Relaxed surfaces of Hf5W3O19 (C2)

Miller indices refer to the conventional cell with roughly a = 47.8 Å, b = 5.1 Å, c = 5.4 Å, beta = 98.5°. A slab's termination, or an adsorbate's site, needn't be the most stable one. Unless it was free, the lattice is the bulk crystal's, which may come from another functional.

A (100) slab (10 Hf, 38 O and 6 W atoms), relaxed in r2SCAN with the first 40 atoms held:
54
Lattice="5.1212 0 0 0 5.3655 0 0 0 38.3999" pbc="T T F"
O 1.733 1.383 9.502
O 0.779 4.098 9.497
Hf 0.176 2.265 10.416
Hf 2.385 4.938 10.403
O 3.895 0.946 11.276
O 3.78 3.63 11.293
O 1.276 0.723 11.849
O 1.291 3.411 11.824
Hf 2.754 2.145 12.691
Hf 4.93 4.83 12.692
O 3.477 0.424 13.741
O 4.219 3.1 13.74
O 1.658 2.1 14.423
O 0.916 4.776 14.422
Hf 2.37 0.37 15.47
Hf 0.193 3.055 15.471
O 3.851 1.789 16.338
O 3.837 4.477 16.314
O 1.22 1.57 16.869
O 1.335 4.254 16.887
Hf 2.736 2.935 17.746
Hf 4.945 0.262 17.759
O 3.339 1.102 18.665
O 4.294 3.817 18.661
O 0.918 0.202 19.626
O 1.681 2.783 19.593
W 2.59 1.139 20.55
Hf 0.126 3.799 20.467
O 4.006 2.196 20.911
O 3.364 4.954 20.867
O 1.75 1.473 22.174
O 0.397 4.2 22.397
O 3.745 0.484 23.69
O 3.297 3.147 23.687
W 4.617 4.312 24
W 2.068 1.557 24.146
O 0.738 2.686 24.431
O 1.207 0.044 24.467
O 2.793 1.678 25.893
O 4.406 4.361 25.893
O 4.008 3.646 6.276
O 0.914 0.16 7.128
O 1.348 2.873 7.196
W 5.088 4.04 7.578
Hf 2.597 1.429 7.753
O 4.199 2.389 8.635
O 3.492 5.057 8.568
O 1.035 3.101 27.547
O 0.838 0.522 27.553
W 2.218 1.712 27.574
W 4.702 4.386 28.025
O 3.328 0.308 28.221
O 3.518 2.922 28.252
O 0.151 4.429 29.624

A (100) slab (10 Hf, 38 O and 6 W atoms), relaxed in r2SCAN with the first 17 atoms held:
54
Lattice="5.1212 0 0 0 5.3655 0 0 0 38.3999" pbc="T T F"
O 4.008 3.646 6.276
O 0.914 0.16 7.128
O 1.348 2.873 7.196
W 5.088 4.04 7.578
Hf 2.597 1.429 7.753
O 4.199 2.389 8.635
O 3.492 5.057 8.568
O 1.733 1.383 9.502
O 0.779 4.098 9.497
Hf 0.176 2.265 10.416
Hf 2.385 4.938 10.403
O 3.895 0.946 11.276
O 3.78 3.63 11.293
O 1.276 0.723 11.849
O 1.291 3.411 11.824
Hf 2.754 2.145 12.691
Hf 4.93 4.83 12.692
O 3.483 0.431 13.744
O 4.211 3.106 13.742
O 1.649 2.094 14.419
O 0.92 4.77 14.421
Hf 2.37 0.375 15.47
Hf 0.189 3.05 15.47
O 3.847 1.791 16.34
O 3.832 4.473 16.315
O 1.218 1.565 16.871
O 1.329 4.255 16.888
Hf 2.736 2.951 17.749
Hf 4.958 0.238 17.763
O 3.322 1.089 18.651
O 4.284 3.817 18.677
O 0.91 0.196 19.618
O 1.674 2.789 19.589
W 2.597 1.131 20.48
Hf 0.122 3.808 20.54
O 3.988 2.182 20.91
O 3.345 4.949 20.861
O 1.679 1.497 22.114
O 0.365 4.174 22.43
O 3.715 0.443 23.72
O 3.319 3.099 23.746
W 2.071 1.576 23.955
W 4.643 4.314 24.168
O 1.237 0.064 24.431
O 0.762 2.659 24.439
O 2.838 1.669 25.877
O 4.501 4.345 25.953
O 1.085 0.371 27.643
W 2.392 1.647 27.561
O 1.096 2.989 27.668
O 3.612 0.382 28.238
W 4.901 4.322 28.202
O 3.584 2.991 28.269
O 0.219 4.365 29.831

A (100) slab (10 Hf, 38 O and 6 W atoms), relaxed in r2SCAN with the first 16 atoms held:
54
Lattice="5.1212 0 0 0 5.3655 0 0 0 38.3999" pbc="T T F"
O 0.151 4.429 6.276
O 3.518 2.922 7.648
O 3.328 0.308 7.679
W 4.702 4.386 7.875
O 0.838 0.522 8.347
W 2.218 1.712 8.326
O 1.035 3.101 8.353
O 2.793 1.678 10.007
O 4.406 4.361 10.007
O 1.207 0.044 11.433
O 0.738 2.686 11.469
W 2.068 1.557 11.754
W 4.617 4.312 11.9
O 3.745 0.484 12.21
O 3.297 3.147 12.213
O 0.397 4.2 13.503
O 1.74 1.47 13.704
O 3.983 2.202 14.978
O 3.35 4.963 15.025
W 2.569 1.145 15.343
Hf 0.104 3.805 15.42
O 0.905 0.207 16.267
O 1.662 2.788 16.293
O 3.322 1.112 17.225
O 4.272 3.827 17.232
Hf 4.926 0.269 18.132
Hf 2.715 2.943 18.144
O 1.199 1.577 19.019
O 1.315 4.262 19.007
O 3.829 1.804 19.557
O 3.819 4.491 19.58
Hf 2.35 0.381 20.42
Hf 0.17 3.068 20.426
O 1.623 2.098 21.474
O 0.905 4.782 21.477
O 3.464 0.442 22.146
O 4.19 3.124 22.154
Hf 2.732 2.154 23.197
Hf 4.918 4.852 23.204
O 1.258 0.74 24.082
O 1.279 3.426 24.056
O 3.872 0.969 24.606
O 3.774 3.645 24.606
Hf 0.138 2.3 25.474
Hf 2.382 4.933 25.508
O 1.726 1.409 26.424
O 0.805 4.083 26.415
O 4.196 2.411 27.282
O 3.499 5.066 27.321
Hf 2.58 1.419 28.154
W 5.091 4.034 28.343
O 0.927 0.159 28.769
O 1.34 2.872 28.751
O 4.008 3.71 29.654

A (100) slab with H2O added as an adsorbate (2 H, 10 Hf, 39 O and 6 W atoms), relaxed in r2SCAN with the first 16 atoms held:
57
Lattice="5.1212 0 0 0 5.3655 0 0 0 38.3999" pbc="T T F"
O 0.151 4.429 6.276
O 3.518 2.922 7.648
O 3.328 0.308 7.679
W 4.702 4.386 7.875
O 0.838 0.522 8.347
W 2.218 1.712 8.326
O 1.035 3.101 8.353
O 2.793 1.678 10.007
O 4.406 4.361 10.007
O 1.207 0.044 11.433
O 0.738 2.686 11.469
W 2.068 1.557 11.754
W 4.617 4.312 11.9
O 3.745 0.484 12.21
O 3.297 3.147 12.213
O 0.397 4.2 13.503
O 1.741 1.471 13.703
O 3.982 2.206 14.979
O 3.352 4.966 15.025
W 2.57 1.147 15.343
Hf 0.105 3.809 15.421
O 0.906 0.21 16.267
O 1.663 2.791 16.294
O 3.323 1.114 17.224
O 4.274 3.831 17.233
Hf 4.926 0.272 18.134
Hf 2.717 2.945 18.143
O 1.202 1.58 19.022
O 1.317 4.265 19.004
O 3.832 1.803 19.554
O 3.821 4.491 19.582
Hf 2.352 0.382 20.427
Hf 0.177 3.068 20.419
O 1.628 2.104 21.477
O 0.909 4.776 21.478
O 3.465 0.444 22.148
O 4.193 3.117 22.146
Hf 2.735 2.166 23.201
Hf 4.908 4.831 23.203
O 1.24 0.75 24.071
O 1.287 3.436 24.087
O 3.853 0.938 24.605
O 3.777 3.64 24.595
Hf 0.168 2.218 25.453
Hf 2.389 4.966 25.521
O 0.758 4.06 26.442
O 1.667 1.341 26.485
O 4.161 2.346 27.166
O 3.449 5.01 27.309
W 5.048 4.025 28.183
Hf 2.682 1.508 28.312
O 0.698 0.129 28.728
O 1.177 2.858 28.764
O 3.726 3.297 29.454
H 3.208 4.047 29.834
O 3.106 0.501 29.996
H 3.756 0.864 30.603

A (100) slab with H2O added as an adsorbate (2 H, 10 Hf, 39 O and 6 W atoms), relaxed in r2SCAN with the first 16 atoms held:
57
Lattice="5.1212 0 0 0 5.3655 0 0 0 38.3999" pbc="T T F"
O 0.151 4.429 6.276
O 3.518 2.922 7.648
O 3.328 0.308 7.679
W 4.702 4.386 7.875
O 0.838 0.522 8.347
W 2.218 1.712 8.326
O 1.035 3.101 8.353
O 2.793 1.678 10.007
O 4.406 4.361 10.007
O 1.207 0.044 11.433
O 0.738 2.686 11.469
W 2.068 1.557 11.754
W 4.617 4.312 11.9
O 3.745 0.484 12.21
O 3.297 3.147 12.213
O 0.397 4.2 13.503
O 1.738 1.47 13.703
O 3.98 2.201 14.977
O 3.348 4.962 15.023
W 2.567 1.143 15.342
Hf 0.102 3.804 15.419
O 0.903 0.206 16.265
O 1.66 2.787 16.292
O 3.32 1.11 17.223
O 4.27 3.826 17.232
Hf 4.923 0.268 18.131
Hf 2.713 2.941 18.142
O 1.198 1.576 19.018
O 1.313 4.261 19.004
O 3.827 1.8 19.554
O 3.817 4.488 19.579
Hf 2.348 0.379 20.42
Hf 0.17 3.065 20.422
O 1.624 2.098 21.471
O 0.903 4.778 21.475
O 3.463 0.441 22.145
O 4.188 3.12 22.15
Hf 2.732 2.154 23.196
Hf 4.911 4.844 23.202
O 1.253 0.737 24.065
O 1.273 3.42 24.06
O 3.867 0.963 24.608
O 3.769 3.643 24.604
Hf 0.154 2.277 25.462
Hf 2.378 4.942 25.511
O 1.696 1.379 26.426
O 0.798 4.069 26.42
O 4.19 2.415 27.285
O 3.488 5.057 27.323
Hf 2.628 1.438 28.186
W 5.107 4.032 28.309
O 0.879 0.164 28.731
O 1.337 2.883 28.759
O 4.03 3.74 29.689
O 3.324 0.821 30.194
H 3.572 5.213 30.213
H 4.055 1.34 30.553

A (100) slab with NH3 added as an adsorbate (3 H, 10 Hf, 1 N, 38 O and 6 W atoms), relaxed in r2SCAN with the first 16 atoms held:
58
Lattice="5.1212 0 0 0 5.3655 0 0 0 38.3999" pbc="T T F"
O 0.151 4.429 6.276
O 3.518 2.922 7.648
O 3.328 0.308 7.679
W 4.702 4.386 7.875
O 0.838 0.522 8.347
W 2.218 1.712 8.326
O 1.035 3.101 8.353
O 2.793 1.678 10.007
O 4.406 4.361 10.007
O 1.207 0.044 11.433
O 0.738 2.686 11.469
W 2.068 1.557 11.754
W 4.617 4.312 11.9
O 3.745 0.484 12.21
O 3.297 3.147 12.213
O 0.397 4.2 13.503
O 1.737 1.47 13.703
O 3.98 2.2 14.977
O 3.348 4.96 15.021
W 2.566 1.141 15.341
Hf 0.102 3.801 15.418
O 0.903 0.206 16.264
O 1.661 2.787 16.292
O 3.319 1.108 17.223
O 4.272 3.825 17.231
Hf 4.923 0.267 18.129
Hf 2.715 2.94 18.14
O 1.199 1.576 19.018
O 1.315 4.261 19.001
O 3.83 1.798 19.551
O 3.818 4.484 19.578
Hf 2.346 0.375 20.417
Hf 0.177 3.063 20.415
O 1.629 2.098 21.474
O 0.903 4.774 21.475
O 3.464 0.433 22.136
O 4.199 3.105 22.146
Hf 2.745 2.145 23.194
Hf 4.898 4.829 23.203
O 1.241 0.742 24.076
O 1.297 3.437 24.072
O 3.852 0.915 24.598
O 3.777 3.62 24.587
Hf 0.194 2.215 25.396
Hf 2.359 4.912 25.548
O 1.658 1.312 26.502
O 0.754 4.017 26.479
O 4.156 2.296 27.058
O 3.37 4.947 27.354
Hf 2.771 1.465 28.207
W 4.989 3.833 28.274
O 1.263 2.769 28.748
O 0.327 5.36 29.019
O 3.781 3.028 29.39
H 2.769 4.707 30.111
N 2.772 0.359 30.236
H 1.928 0.622 30.731
H 3.593 0.604 30.779

A (100) slab with NH3 added as an adsorbate (3 H, 10 Hf, 1 N, 38 O and 6 W atoms), relaxed in r2SCAN with the first 16 atoms held:
58
Lattice="5.1212 0 0 0 5.3655 0 0 0 38.3999" pbc="T T F"
O 0.151 4.429 6.276
O 3.518 2.922 7.648
O 3.328 0.308 7.679
W 4.702 4.386 7.875
O 0.838 0.522 8.347
W 2.218 1.712 8.326
O 1.035 3.101 8.353
O 2.793 1.678 10.007
O 4.406 4.361 10.007
O 1.207 0.044 11.433
O 0.738 2.686 11.469
W 2.068 1.557 11.754
W 4.617 4.312 11.9
O 3.745 0.484 12.21
O 3.297 3.147 12.213
O 0.397 4.2 13.503
O 1.74 1.47 13.704
O 3.983 2.202 14.98
O 3.352 4.963 15.025
W 2.569 1.143 15.343
Hf 0.106 3.803 15.421
O 0.906 0.206 16.268
O 1.664 2.787 16.296
O 3.323 1.109 17.224
O 4.274 3.825 17.233
Hf 4.923 0.266 18.135
Hf 2.72 2.939 18.146
O 1.202 1.574 19.019
O 1.316 4.259 19.006
O 3.834 1.792 19.555
O 3.816 4.479 19.581
Hf 2.344 0.371 20.422
Hf 0.181 3.061 20.419
O 1.641 2.103 21.471
O 0.893 4.779 21.479
O 3.458 0.418 22.143
O 4.205 3.096 22.152
Hf 2.755 2.134 23.198
Hf 4.889 4.812 23.214
O 1.234 0.757 24.061
O 1.301 3.436 24.06
O 3.86 0.894 24.6
O 3.773 3.573 24.614
Hf 0.224 2.195 25.38
Hf 2.336 4.917 25.551
O 0.716 3.982 26.45
O 1.692 1.319 26.501
O 3.429 4.817 27.24
O 4.299 2.026 27.252
H 4.899 1.401 27.746
W 4.912 4.027 28.264
Hf 2.526 1.554 28.483
O 0.552 0.215 28.733
O 1.169 2.955 28.805
O 3.723 3.198 29.344
N 2.95 0.571 30.183
H 2.66 5.006 30.45
H 3.595 0.937 30.87

A (100) slab with NH3 added as an adsorbate (3 H, 10 Hf, 1 N, 38 O and 6 W atoms), relaxed in r2SCAN with the first 16 atoms held:
58
Lattice="5.1212 0 0 0 5.3655 0 0 0 38.3999" pbc="T T F"
O 0.151 4.429 6.276
O 3.518 2.922 7.648
O 3.328 0.308 7.679
W 4.702 4.386 7.875
O 0.838 0.522 8.347
W 2.218 1.712 8.326
O 1.035 3.101 8.353
O 2.793 1.678 10.007
O 4.406 4.361 10.007
O 1.207 0.044 11.433
O 0.738 2.686 11.469
W 2.068 1.557 11.754
W 4.617 4.312 11.9
O 3.745 0.484 12.21
O 3.297 3.147 12.213
O 0.397 4.2 13.503
O 1.74 1.47 13.703
O 3.982 2.202 14.978
O 3.35 4.963 15.023
W 2.569 1.144 15.343
Hf 0.105 3.804 15.42
O 0.905 0.207 16.266
O 1.663 2.788 16.294
O 3.322 1.11 17.223
O 4.273 3.827 17.232
Hf 4.924 0.267 18.133
Hf 2.718 2.94 18.143
O 1.201 1.576 19.021
O 1.316 4.26 19.004
O 3.831 1.797 19.553
O 3.818 4.484 19.58
Hf 2.347 0.375 20.422
Hf 0.178 3.062 20.419
O 1.629 2.096 21.478
O 0.905 4.773 21.478
O 3.466 0.435 22.139
O 4.197 3.106 22.148
Hf 2.745 2.145 23.198
Hf 4.897 4.828 23.207
O 1.24 0.742 24.079
O 1.297 3.436 24.077
O 3.851 0.914 24.602
O 3.777 3.619 24.592
Hf 0.192 2.213 25.403
Hf 2.356 4.911 25.552
O 1.657 1.31 26.508
O 0.75 4.018 26.484
O 4.155 2.293 27.065
O 3.367 4.942 27.358
Hf 2.77 1.462 28.215
W 4.986 3.83 28.278
O 1.265 2.772 28.752
O 0.294 5.36 29.034
O 3.785 3.022 29.4
H 2.897 4.702 30.107
N 2.759 0.344 30.237
H 1.849 0.482 30.662
H 3.489 0.69 30.847

A (100) slab (10 Hf, 38 O and 6 W atoms), relaxed in r2SCAN with the first 16 atoms held:
54
Lattice="5.1212 0 0 0 5.3655 0 0 0 38.3999" pbc="T T F"
O 0.151 4.429 6.276
O 3.518 2.922 7.648
O 3.328 0.308 7.679
W 4.702 4.386 7.875
O 0.838 0.522 8.347
W 2.218 1.712 8.326
O 1.035 3.101 8.353
O 2.793 1.678 10.007
O 4.406 4.361 10.007
O 1.207 0.044 11.433
O 0.738 2.686 11.469
W 2.068 1.557 11.754
W 4.617 4.312 11.9
O 3.745 0.484 12.21
O 3.297 3.147 12.213
O 0.397 4.2 13.503
O 1.739 1.47 13.703
O 3.981 2.199 14.977
O 3.348 4.959 15.021
W 2.567 1.141 15.342
Hf 0.103 3.801 15.419
O 0.903 0.204 16.265
O 1.661 2.785 16.293
O 3.32 1.107 17.222
O 4.27 3.824 17.23
Hf 4.922 0.264 18.133
Hf 2.716 2.938 18.143
O 1.198 1.573 19.02
O 1.313 4.257 19.003
O 3.829 1.795 19.552
O 3.816 4.481 19.579
Hf 2.344 0.372 20.42
Hf 0.175 3.06 20.419
O 1.626 2.092 21.478
O 0.901 4.771 21.476
O 3.464 0.432 22.136
O 4.196 3.102 22.15
Hf 2.745 2.139 23.197
Hf 4.895 4.828 23.206
O 1.244 0.732 24.084
O 1.294 3.432 24.072
O 3.856 0.913 24.598
O 3.772 3.624 24.589
Hf 0.192 2.221 25.393
Hf 2.352 4.904 25.565
O 1.682 1.33 26.487
O 0.746 4.019 26.482
O 4.115 2.31 27.026
O 3.356 4.954 27.41
Hf 2.779 1.468 28.185
W 4.993 3.81 28.31
O 1.257 2.72 28.709
O 0.41 5.323 29.019
O 3.797 2.943 29.379
